Relaxed crystal structures

Hf3VC4 (C2/m), relaxed in r2SCAN:
{"group": "C2/m", "cell": {"a": 10.608, "b": 3.206, "c": 5.538, "beta": 100}, "sites": [["V", "2a", 0, 0, 0], ["Hf", "2d", 0, 0.5, 0.5], ["Hf", "4i", 0.2486, 0, 0.753], ["C", "4i", 0.1219, 0, 0.363], ["C", "4i", 0.6184, 0, 0.8827]]}

ScHf3C4 (Pm-3m), relaxed in r2SCAN:
{"group": "Pm-3m", "cell": {"a": 4.641}, "sites": [["Sc", "1a", 0, 0, 0], ["Hf", "3c", 0, 0.5, 0.5], ["C", "1b", 0.5, 0.5, 0.5], ["C", "3d", 0.5, 0, 0]]}

Hf3TaC3N (Pm-3m), relaxed in r2SCAN:
{"group": "Pm-3m", "cell": {"a": 4.561}, "sites": [["Ta", "1a", 0, 0, 0], ["Hf", "3c", 0, 0.5, 0.5], ["N", "1b", 0.5, 0.5, 0.5], ["C", "3d", 0.5, 0, 0]]}

Hf3NbC3N (Pm-3m), relaxed in r2SCAN:
{"group": "Pm-3m", "cell": {"a": 4.568}, "sites": [["Nb", "1a", 0, 0, 0], ["Hf", "3c", 0, 0.5, 0.5], ["N", "1b", 0.5, 0.5, 0.5], ["C", "3d", 0.5, 0, 0]]}

Hf4NbC4N (I4/m), relaxed in r2SCAN:
{"group": "I4/m", "cell": {"a": 7.239, "c": 4.602}, "sites": [["Nb", "2a", 0, 0, 0], ["Hf", "8h", 0.2004, 0.4002, 0], ["N", "2b", 0, 0, 0.5], ["C", "8h", 0.2962, 0.0994, 0]]}

Hf4NbC4N (Cm), relaxed in r2SCAN:
{"group": "Cm", "cell": {"a": 10.278, "b": 4.573, "c": 7.276, "beta": 135.14}, "sites": [["Nb", "2a", 0, 0, 0], ["Hf", "2a", 0.4058, 0, 0.1977], ["Hf", "2a", 0.2079, 0, 0.5992], ["Hf", "2a", 0.6024, 0, 0.7945], ["Hf", "2a", 0.8034, 0, 0.3928], ["N", "2a", 0.1056, 0, 0.7966], ["C", "2a", 0.5049, 0, -0.0031], ["C", "2a", 0.3038, 0, 0.3976], ["C", "2a", 0.9029, 0, 0.1911], ["C", "2a", 0.7058, 0, 0.6005]]}

Hf4NbC4N (Cm), relaxed in PBEsol:
{"group": "Cm", "cell": {"a": 10.203, "b": 4.543, "c": 7.224, "beta": 135.12}, "sites": [["Nb", "2a", 0, 0, 0], ["Hf", "2a", 0.4044, 0, 0.1978], ["Hf", "2a", 0.2063, 0, 0.5994], ["Hf", "2a", 0.6017, 0, 0.7955], ["Hf", "2a", 0.803, 0, 0.3944], ["N", "2a", 0.1044, 0, 0.7978], ["C", "2a", 0.5039, 0, -0.0025], ["C", "2a", 0.3022, 0, 0.3972], ["C", "2a", 0.9025, 0, 0.1921], ["C", "2a", 0.7054, 0, 0.6012]]}

Hf4NbC4N (C2/m), relaxed in r2SCAN:
{"group": "C2/m", "cell": {"a": 10.757, "b": 3.242, "c": 7.933, "beta": 119.43}, "sites": [["Nb", "2a", 0, 0, 0], ["Hf", "4i", 0.1999, 0, 0.8025], ["Hf", "4i", 0.3988, 0, 0.6023], ["N", "2c", 0, 0, 0.5], ["C", "4i", 0.1986, 0, 0.2988], ["C", "4i", 0.598, 0, 0.9002]]}

Hf4NbC4N (Imm2), relaxed in r2SCAN:
{"group": "Imm2", "cell": {"a": 3.25, "b": 4.572, "c": 16.223}, "sites": [["Nb", "2a", 0, 0, 0], ["Hf", "2a", 0, 0, 0.199], ["Hf", "2a", 0, 0, 0.4013], ["Hf", "2a", 0, 0, 0.5976], ["Hf", "2a", 0, 0, 0.8038], ["C", "2b", 0, 0.5, 0.0015], ["N", "2b", 0, 0.5, 0.1995], ["C", "2b", 0, 0.5, 0.4005], ["C", "2b", 0, 0.5, 0.6002], ["C", "2b", 0, 0.5, 0.799]]}
